Relaxed structures from a DFT study of these cases:
- bis(tert-butylimido)bis(dimethylamido)molybdenum adsorbed on a full inhibitor layer of butylphosphonic acid (bound by BuPO3H2 + OH* → PC4H10O3* + H2O; 5.4 per nm²) on amorphous Al2O3 with 7.2 OH per nm²
- the reaction [C4H9O3P]H* + Mo(NtBu)2(NMe2)2 → [C4H9O3P]Mo(NtBu)2(NMe2)* + HNMe2 (Mo(NtBu)2(NMe2)2 = bis(tert-butylimido)bis(dimethylamido)molybdenum) at a full inhibitor layer of butylphosphonic acid (bound by BuPO3H2 + OH* → PC4H10O3* + H2O; 5.4 per nm²) on amorphous Al2O3 with 7.2 OH per nm²
- the reaction O-H* + Mo(NtBu)2(NMe2)2 → O-Mo(NtBu)2(NMe2)* + HNMe2 (Mo(NtBu)2(NMe2)2 = bis(tert-butylimido)bis(dimethylamido)molybdenum) at a full inhibitor layer of butylphosphonic acid (bound by BuPO3H2 + OH* → PC4H10O3* + H2O; 5.4 per nm²) on amorphous Al2O3 with 7.2 OH per nm²
- bis(tert-butylimido)bis(dimethylamido)molybdenum adsorbed on a full inhibitor layer of butylphosphonic acid (bound by BuPO3H2 + OH* → PC4H10O3* + H2O; 5.4 per nm²), less one molecule per cell, on amorphous Al2O3 with 7.2 OH per nm²
- the reaction O-H* + Mo(NtBu)2(NMe2)2 → O-Mo(NtBu)2(NMe2)* + HNMe2 (Mo(NtBu)2(NMe2)2 = bis(tert-butylimido)bis(dimethylamido)molybdenum) at a full inhibitor layer of butylphosphonic acid (bound by BuPO3H2 + OH* → PC4H10O3* + H2O; 5.4 per nm²), less one molecule per cell, on amorphous Al2O3 with 7.2 OH per nm²
- the reaction [C4H9O3P]H* + Mo(NtBu)2(NMe2)2 → [C4H9O3P]Mo(NtBu)2(NMe2)* + HNMe2 (Mo(NtBu)2(NMe2)2 = bis(tert-butylimido)bis(dimethylamido)molybdenum) at a full inhibitor layer of butylphosphonic acid (bound by BuPO3H2 + OH* → PC4H10O3* + H2O; 5.4 per nm²), less one molecule per cell, on amorphous Al2O3 with 7.2 OH per nm²

They can include metastable forms and reference structures, such as a clean host or a free molecule. Learned potentials proposed many of the starting structures, and made any amorphous part.

A slab (Al36C20H59O71P5), relaxed in r2SCAN+rVV10 with the first 52 atoms held:
191
Lattice="10.3634 0 0 -0.0736 10.699 0 0 0 32.5" pbc="T T F"
H 0.559 4.656 6
H 9.607 0.713 6.199
H 5.632 10.403 6.731
O 0.467 5.129 6.829
O 9.748 10.666 6.761
H 9.216 6.821 7.071
O 5.081 10.394 7.52
H 5.85 3.325 7.611
H 1.074 0.032 7.696
O 8.667 6.339 7.703
O 9.895 2.857 7.856
O 7.309 9.059 7.923
O 7.394 1.112 8.008
O 5.21 2.731 8.013
O 2.407 3.369 8.13
Al 9.449 4.684 8.081
Al 1.776 5.05 8.104
O 2.843 6.349 8.106
Al 8.641 10.293 8.097
O 1.708 0.529 8.281
Al 1.059 2.227 8.485
Al 5.694 1.061 8.626
O 7.882 4.029 8.639
O 9.609 8.793 8.656
Al 8.473 2.212 8.85
Al 5.698 9.097 8.78
Al 8.071 7.672 8.858
O 3.776 9.044 9.201
Al 3.864 3.176 9.336
O 0.419 4.942 9.326
O 9.387 0.712 9.424
Al 3.141 7.388 9.432
O 4.031 1.361 9.509
O 6.329 7.542 9.528
Al 2.936 10.63 9.5
O 5.972 10.427 9.972
Al 6.879 4.149 10.114
O 0.801 2.328 10.245
O 5.134 4.168 10.174
Al 10.305 8.272 10.16
O 1.593 7.613 10.329
O 9.011 7.104 10.36
O 7.605 2.534 10.503
O 2.728 4.054 10.619
Al 0.226 0.58 10.739
O 4.096 6.629 10.674
Al 0.954 4.024 10.781
O 1.936 10.629 10.955
O 7.274 5.504 11.122
Al 5.875 6.843 11.183
O 9.971 9.604 11.252
Al 4.009 4.947 11.604
Al 8.898 5.917 11.685
Al 5.82 10.236 11.693
O 10.039 4.5 11.921
Al 8.193 1.96 12.083
Al 2.02 7.271 12.088
O 6.233 8.505 12.18
O 9.844 1.356 12.271
O 4.361 0.195 12.37
O 7.125 0.547 12.516
O 2.478 5.598 12.543
O 5.276 5.882 12.642
O 4.527 3.453 12.655
O 0.332 7.494 12.667
Al 2.492 10.369 12.662
Al 10.063 9.175 12.906
Al 4.057 1.827 13.15
O 2.786 8.566 13.06
O 7.647 3.213 13.257
O 2.379 1.472 13.367
O 8.692 5.974 13.44
O 0.865 10.282 13.468
Al 5.974 3.541 13.752
Al 9.613 4.402 13.81
Al 7.007 8.551 13.808
Al 0.593 1.319 13.89
O 8.736 8.634 13.886
Al 6.804 0.795 14.255
O 5.431 1.883 14.319
Al 2.269 5.257 14.277
Al 5.085 6.123 14.348
Al 9.919 7.013 14.334
O 10.107 2.806 14.448
O 0.588 5.476 14.482
O 3.413 6.57 14.714
O 6.195 9.874 14.71
O 6.29 7.306 14.814
Al 2.662 8.202 14.969
O 2.845 3.829 15.147
O 5.702 4.66 15.057
O 0.884 8.129 15.126
O 8.166 1.106 15.194
O 3.435 9.867 15.29
O 8.855 4.494 15.649
H 2.789 10.543 15.584
O 0.753 0.667 15.689
H 6.716 6.969 15.661
Al 8.731 2.658 15.792
O 9.255 6.932 16.034
H 0.606 8.22 16.047
Al 5.083 9.898 16.076
H 8.546 10.563 16.281
O 3.024 1.699 16.496
P 3.149 3.253 16.546
P 8.632 5.69 16.635
H 3.942 1.302 16.775
H 5.826 1.419 16.813
O 7.133 3.079 16.765
O 7.144 5.967 16.809
O 2.813 7.84 16.845
O 5.255 0.656 16.995
P 10.353 0.704 16.997
Al 5.886 4.628 17.002
O 9.168 10.279 17.011
O 4.537 3.461 17.072
O 4.619 6.063 17.139
O 5.189 8.513 17.102
O 9.695 2.085 17.205
H 1.029 3.457 17.536
H 1.908 4.993 17.463
P 4.132 7.445 17.531
H 7.229 2.724 17.656
C 1.997 3.929 17.716
H 10.324 4.968 18.069
C 9.291 5.257 18.216
C 0.967 0.352 18.447
H 1.832 1.016 18.411
H 1.274 10.026 18.373
H 8.742 4.368 18.534
H 9.799 8.281 18.538
H 0.723 7.101 18.558
O 6.274 4.499 18.794
C 10.224 7.464 19.13
H 4.958 2.173 19.167
C 2.457 3.773 19.171
H 3.406 4.297 19.306
C 9.198 6.338 19.29
H 8.181 6.732 19.342
H 6.119 7.259 19.331
C 3.976 7.538 19.309
H 2.663 2.72 19.388
H 5.457 9.793 19.362
H 9.919 1.488 19.623
H 3.502 6.61 19.642
H 3.307 8.365 19.567
C 0.153 0.576 19.729
H 7.797 9.078 19.701
H 6.446 1.632 19.92
H 1.221 5.357 19.864
H 9.73 10.458 19.854
C 5.356 7.716 19.969
C 5.554 2.25 20.079
H 0.489 3.781 20.067
P 6.058 3.986 20.214
C 1.436 4.327 20.16
H 9.365 5.833 20.245
C 5.707 9.175 20.231
H 1.101 8.744 20.372
C 0.342 7.972 20.482
C 7.181 9.349 20.563
H 1.697 1.562 20.841
O 7.566 3.919 20.819
H 7.423 10.38 20.831
H 5.377 7.143 20.897
C 1.018 0.716 20.975
H 4.28 0.8 21.021
O 5.179 4.768 21.111
H 0.782 7.161 21.067
H 9.883 8.392 21.067
H 5.091 9.538 21.062
H 1.586 10.537 21.099
C 4.746 1.757 21.277
H 7.473 8.709 21.401
H 3.935 2.466 21.458
C 1.902 4.332 21.61
H 7.556 4.27 21.715
H 2.879 4.81 21.706
H 1.992 3.32 22.01
H 9.908 1.814 22.119
C 0.176 0.926 22.224
H 1.184 4.861 22.24
H 9.881 0.072 22.4
H 6.388 0.927 22.402
C 5.538 1.597 22.568
H 5.954 2.568 22.856
H 0.799 1.058 23.11
H 4.249 0.085 23.435
C 4.665 1.062 23.695
H 3.827 1.737 23.887
H 5.224 0.949 24.625

A slab (Al36C32H89MoN4O71P5), relaxed in r2SCAN+rVV10 with the first 52 atoms held:
238
Lattice="10.3634 0 0 -0.0736 10.699 0 0 0 35" pbc="T T F"
H 0.559 4.656 6
H 9.607 0.713 6.199
H 5.632 10.403 6.731
O 0.467 5.129 6.829
O 9.748 10.666 6.761
H 9.216 6.821 7.071
O 5.081 10.394 7.52
H 5.85 3.325 7.611
H 1.074 0.032 7.696
O 8.667 6.339 7.703
O 9.895 2.857 7.856
O 7.309 9.059 7.923
O 7.394 1.112 8.008
O 5.21 2.731 8.013
O 2.407 3.369 8.13
Al 9.449 4.684 8.081
Al 1.776 5.05 8.104
O 2.843 6.349 8.106
Al 8.641 10.293 8.097
O 1.708 0.529 8.281
Al 1.059 2.227 8.485
Al 5.694 1.061 8.626
O 7.882 4.029 8.639
O 9.609 8.793 8.656
Al 8.473 2.212 8.85
Al 5.698 9.097 8.78
Al 8.071 7.672 8.858
O 3.776 9.044 9.201
Al 3.864 3.176 9.336
O 0.419 4.942 9.326
O 9.387 0.712 9.424
Al 3.141 7.388 9.432
O 4.031 1.361 9.509
O 6.329 7.542 9.528
Al 2.936 10.63 9.5
O 5.972 10.427 9.972
Al 6.879 4.149 10.114
O 0.801 2.328 10.245
O 5.134 4.168 10.174
Al 10.305 8.272 10.16
O 1.593 7.613 10.329
O 9.011 7.104 10.36
O 7.605 2.534 10.503
O 2.728 4.054 10.619
Al 0.226 0.58 10.739
O 4.096 6.629 10.674
Al 0.954 4.024 10.781
O 1.936 10.629 10.955
O 7.274 5.504 11.122
Al 5.875 6.843 11.183
O 9.971 9.604 11.252
Al 4.009 4.947 11.604
Al 8.901 5.91 11.681
Al 5.831 10.245 11.699
O 10.026 4.481 11.918
Al 8.202 1.966 12.077
Al 2.015 7.268 12.077
O 6.232 8.509 12.175
O 9.852 1.365 12.275
O 4.368 0.201 12.372
O 7.142 0.555 12.534
O 2.457 5.594 12.524
O 4.548 3.456 12.648
O 5.269 5.887 12.656
O 0.324 7.479 12.657
Al 2.495 10.378 12.656
Al 10.07 9.167 12.906
O 2.774 8.569 13.043
Al 4.066 1.837 13.149
O 7.677 3.23 13.246
O 2.382 1.482 13.355
O 8.671 5.962 13.43
O 0.866 10.287 13.46
Al 5.997 3.55 13.75
Al 9.546 4.359 13.815
Al 7.003 8.544 13.801
Al 0.598 1.328 13.889
O 8.73 8.635 13.871
Al 6.817 0.805 14.278
O 5.444 1.891 14.313
Al 2.24 5.263 14.254
Al 9.897 6.988 14.317
Al 5.083 6.095 14.38
O 10.082 2.781 14.498
O 0.554 5.444 14.481
O 3.397 6.571 14.684
O 6.196 9.877 14.697
O 6.297 7.295 14.812
Al 2.64 8.2 14.934
O 2.884 3.845 15.087
O 5.759 4.646 15.077
O 0.858 8.113 15.098
O 8.091 1.148 15.326
O 3.409 9.87 15.266
H 2.762 10.553 15.542
O 0.781 0.658 15.67
O 8.798 4.483 15.656
H 6.701 7.016 15.676
Al 8.745 2.659 15.923
O 9.191 6.936 15.999
H 0.578 8.222 16.017
Al 5.059 9.902 16.037
O 3.05 1.704 16.395
H 8.569 10.562 16.359
P 3.182 3.254 16.48
P 8.614 5.692 16.643
H 3.96 1.307 16.713
O 2.769 7.826 16.812
H 5.853 1.371 16.907
O 7.138 5.958 16.913
O 5.228 0.636 16.996
P 0.069 0.664 17.004
O 7.205 3.133 17.012
O 4.563 3.431 17.029
O 4.586 6.046 17.043
O 5.152 8.481 17.007
O 9.247 10.244 17.021
Al 5.883 4.625 17.101
O 9.779 2.036 17.279
H 1.037 3.522 17.41
H 2.006 5.011 17.446
P 4.103 7.422 17.458
C 2.021 3.931 17.641
H 7.341 2.83 17.92
H 0.077 5.12 17.963
H 2.094 0.759 18.163
C 9.388 5.282 18.169
H 1.343 9.844 18.18
C 1.172 0.204 18.335
H 7.281 8.886 18.314
H 8.957 4.333 18.5
H 9.883 8.274 18.667
H 0.81 7.094 18.779
O 5.932 4.619 18.946
H 7.362 10.519 18.963
C 2.441 3.646 19.083
H 5.035 9.841 19.122
H 2.54 2.564 19.216
H 3.441 4.059 19.24
C 3.977 7.504 19.236
C 7.143 9.481 19.219
C 9.232 6.299 19.292
H 8.21 6.685 19.325
C 10.251 7.434 19.266
H 6.089 7.19 19.401
H 3.223 8.25 19.505
H 5.73 1.851 19.643
H 3.611 6.527 19.562
C 0.666 0.444 19.76
C 5.734 9.302 19.767
H 0.269 1.461 19.852
H 0.465 3.893 19.949
C 5.335 7.821 19.878
H 7.895 9.151 19.942
H 10.12 10.472 19.978
C 1.498 4.195 20.15
H 1.514 5.29 20.105
H 9.353 5.729 20.212
P 6.363 4.062 20.311
O 7.846 3.822 20.429
C 5.528 2.463 20.532
H 4.452 2.644 20.538
H 2.268 10.021 20.547
H 2.529 1.039 20.666
C 0.206 7.877 20.684
H 0.995 8.622 20.712
H 5.654 9.776 20.749
C 1.79 0.24 20.78
H 7.547 0.66 20.845
H 5.31 7.501 20.919
H 9.688 8.299 21.178
H 0.54 7.026 21.283
O 5.832 5.006 21.43
C 1.899 3.72 21.542
H 1.643 2.671 21.676
H 2.973 3.822 21.718
H 3.491 5.772 21.725
C 7.337 1.119 21.812
C 5.923 1.699 21.802
H 3.029 7.48 21.775
H 5.211 0.873 21.936
H 8.072 1.919 21.906
C 1.295 0.185 22.22
H 7.897 4.099 22.176
H 1.392 4.284 22.327
H 8.575 6.363 22.273
C 3.348 6.624 22.383
H 0.629 9.985 22.396
H 0.657 1.041 22.454
H 9.88 5.198 22.542
H 5.78 2.35 22.672
H 6.83 9.901 22.737
C 7.526 0.084 22.913
H 2.128 0.183 22.927
H 4.317 9.006 22.894
C 8.952 5.603 22.958
H 8.491 10.449 22.981
N 7.949 4.542 23.113
H 2.523 6.398 23.082
N 4.567 6.929 23.092
Mo 5.894 5.497 23.49
C 4.486 8.247 23.675
H 3.044 2.385 23.839
H 9.365 3.126 23.815
H 7.245 0.485 23.893
H 9.156 6.067 23.921
H 7.658 2.73 24.123
C 8.385 3.538 24.089
N 4.933 4.198 24.165
H 5.404 8.498 24.197
H 3.641 8.326 24.381
H 4.463 1.546 24.479
C 3.651 2.23 24.732
H 2.37 4.627 24.774
N 6.635 6.38 24.814
H 8.705 8.092 24.923
H 8.453 3.989 25.077
H 7.224 9.026 25.134
C 4.203 3.569 25.235
H 3.032 1.762 25.502
C 3.04 4.493 25.624
C 7.891 8.312 25.616
H 3.422 5.472 25.92
C 7.139 7.028 25.996
H 5.962 2.702 26.155
H 8.993 5.891 26.157
C 5.121 3.338 26.437
H 5.25 8.023 26.409
H 2.474 4.063 26.455
H 8.312 8.783 26.507
C 8.097 6.091 26.746
H 5.515 4.29 26.795
C 5.961 7.374 26.919
H 7.61 5.143 26.977
H 5.437 6.468 27.226
H 4.578 2.855 27.252
H 8.408 6.56 27.682
H 6.322 7.888 27.814

A slab (Al36C30H82MoN3O71P5), relaxed in r2SCAN+rVV10 with the first 52 atoms held:
228
Lattice="10.3634 0 0 -0.0736 10.699 0 0 0 35" pbc="T T F"
H 0.559 4.656 6
H 9.607 0.713 6.199
H 5.632 10.403 6.731
O 0.467 5.129 6.829
O 9.748 10.666 6.761
H 9.216 6.821 7.071
O 5.081 10.394 7.52
H 5.85 3.325 7.611
H 1.074 0.032 7.696
O 8.667 6.339 7.703
O 9.895 2.857 7.856
O 7.309 9.059 7.923
O 7.394 1.112 8.008
O 5.21 2.731 8.013
O 2.407 3.369 8.13
Al 9.449 4.684 8.081
Al 1.776 5.05 8.104
O 2.843 6.349 8.106
Al 8.641 10.293 8.097
O 1.708 0.529 8.281
Al 1.059 2.227 8.485
Al 5.694 1.061 8.626
O 7.882 4.029 8.639
O 9.609 8.793 8.656
Al 8.473 2.212 8.85
Al 5.698 9.097 8.78
Al 8.071 7.672 8.858
O 3.776 9.044 9.201
Al 3.864 3.176 9.336
O 0.419 4.942 9.326
O 9.387 0.712 9.424
Al 3.141 7.388 9.432
O 4.031 1.361 9.509
O 6.329 7.542 9.528
Al 2.936 10.63 9.5
O 5.972 10.427 9.972
Al 6.879 4.149 10.114
O 0.801 2.328 10.245
O 5.134 4.168 10.174
Al 10.305 8.272 10.16
O 1.593 7.613 10.329
O 9.011 7.104 10.36
O 7.605 2.534 10.503
O 2.728 4.054 10.619
Al 0.226 0.58 10.739
O 4.096 6.629 10.674
Al 0.954 4.024 10.781
O 1.936 10.629 10.955
O 7.274 5.504 11.122
Al 5.875 6.843 11.183
O 9.971 9.604 11.252
Al 4.009 4.947 11.604
Al 8.901 5.911 11.683
Al 5.826 10.244 11.698
O 10.032 4.488 11.921
Al 8.198 1.963 12.081
Al 2.013 7.274 12.079
O 6.229 8.509 12.183
O 9.847 1.361 12.274
O 4.365 0.199 12.373
O 7.134 0.552 12.538
O 2.459 5.6 12.52
O 4.548 3.455 12.642
O 5.27 5.888 12.658
O 0.322 7.483 12.66
Al 2.492 10.375 12.657
Al 10.065 9.169 12.905
Al 4.06 1.837 13.147
O 2.776 8.566 13.054
O 7.673 3.23 13.245
O 2.378 1.475 13.356
O 8.673 5.963 13.434
O 0.864 10.283 13.457
Al 5.995 3.547 13.742
Al 9.561 4.369 13.819
Al 7 8.549 13.81
Al 0.591 1.324 13.889
O 8.726 8.637 13.872
Al 2.242 5.26 14.243
Al 6.803 0.802 14.282
O 5.435 1.894 14.314
Al 9.893 6.997 14.323
Al 5.087 6.096 14.379
O 10.084 2.788 14.487
O 0.561 5.458 14.485
O 3.399 6.561 14.695
O 6.194 9.874 14.721
O 6.292 7.299 14.828
Al 2.641 8.191 14.948
O 2.879 3.814 15.032
O 5.773 4.65 15.069
O 0.859 8.117 15.109
O 8.097 1.151 15.302
O 3.417 9.85 15.294
H 2.772 10.542 15.552
O 0.757 0.637 15.664
O 8.831 4.498 15.677
H 6.702 7.023 15.687
Al 8.73 2.669 15.91
O 9.172 6.955 16.001
H 0.571 8.243 16.022
Al 5.064 9.891 16.071
O 3.029 1.688 16.39
P 3.168 3.24 16.434
H 8.535 10.596 16.355
H 3.941 1.302 16.714
P 8.63 5.704 16.662
O 2.773 7.806 16.833
O 7.152 5.933 16.948
O 5.217 0.631 17.019
P 0.04 0.676 16.996
H 5.858 1.358 16.971
O 7.21 3.115 17.003
O 4.554 3.416 16.968
O 9.199 10.273 17.031
Al 5.898 4.584 17.059
O 4.601 6.036 17.063
O 5.153 8.479 17.063
O 9.782 2.062 17.248
H 1.994 5.033 17.322
H 1.028 3.545 17.393
P 4.104 7.403 17.483
C 2.016 3.966 17.576
H 7.483 2.944 17.931
H 0.151 5.316 17.961
H 2.039 0.792 18.205
C 9.452 5.329 18.181
H 1.275 9.878 18.269
C 1.108 0.245 18.362
H 9.15 4.316 18.461
H 7.337 9.153 18.555
H 9.65 8.322 18.849
O 5.878 4.535 18.92
H 0.678 7.267 18.91
C 2.493 3.773 19.014
H 3.51 4.167 19.085
H 2.568 2.7 19.219
H 5.001 9.819 19.181
H 6.108 7.26 19.315
C 3.972 7.464 19.273
C 9.181 6.264 19.362
H 8.128 6.557 19.388
C 10.092 7.493 19.411
C 7.097 9.596 19.523
H 7.303 10.668 19.458
H 3.622 6.479 19.591
H 3.216 8.201 19.562
C 0.519 0.573 19.736
H 5.632 1.533 19.692
H 0.083 1.577 19.724
O 7.869 3.221 19.788
H 1.475 5.477 19.833
C 5.342 7.794 19.883
C 5.651 9.3 19.889
H 9.98 10.592 19.957
P 6.484 3.713 20.061
H 0.646 3.963 20.136
C 1.638 4.426 20.091
H 4.378 2.61 20.278
H 9.337 5.666 20.266
H 7.787 9.167 20.256
C 5.41 2.302 20.44
H 2.353 1.236 20.647
C 1.573 0.49 20.836
C 0.009 7.903 20.849
H 2.014 10.222 20.794
H 5.398 7.383 20.892
H 0.696 8.746 20.914
H 5.412 9.721 20.873
O 6.368 4.635 21.341
C 2.327 4.349 21.448
H 3.324 4.8 21.411
H 0.452 7.068 21.401
H 9.452 8.185 21.366
H 7.299 0.511 21.671
H 2.458 3.311 21.766
C 5.554 1.766 21.865
H 4.874 0.913 21.992
H 7.665 2.161 22.085
C 0.976 0.712 22.217
H 1.756 4.861 22.225
C 6.96 1.349 22.288
H 0.467 1.678 22.261
H 0.161 10.641 22.451
H 5.193 2.535 22.554
H 6.958 8.902 22.552
H 4.57 8.581 22.77
H 10.024 4.006 22.87
H 1.739 0.696 22.999
H 8.066 7.618 23.067
Mo 6.326 5.231 23.187
N 6.03 7.153 23.254
C 7.122 8.108 23.291
H 3.94 7.062 23.434
C 4.749 7.786 23.506
C 7.009 0.977 23.763
H 10.14 6.385 23.808
H 9.327 2.723 23.863
H 2.947 2.868 23.917
C 9.872 3.667 23.896
H 6.265 0.213 24.007
N 7.871 4.99 23.953
H 7.989 0.589 24.054
N 4.983 4.576 24.105
H 7.195 8.583 24.279
H 6.798 1.853 24.384
H 0.482 3.493 24.361
H 4.728 8.247 24.504
H 4.307 1.967 24.603
H 2.517 5.261 24.645
C 9.074 4.707 24.687
C 3.558 2.731 24.81
C 9.864 6.017 24.799
C 4.221 4.054 25.211
H 9.264 6.78 25.298
H 0.412 5.857 25.379
C 3.132 5.088 25.529
H 2.917 2.378 25.622
H 3.58 6.036 25.833
H 8.192 3.241 26.014
C 8.755 4.172 26.083
H 5.883 3.1 26.218
H 2.492 4.726 26.338
C 5.115 3.842 26.433
H 9.682 3.975 26.626
H 8.166 4.895 26.648
H 5.607 4.776 26.709
H 4.523 3.492 27.282
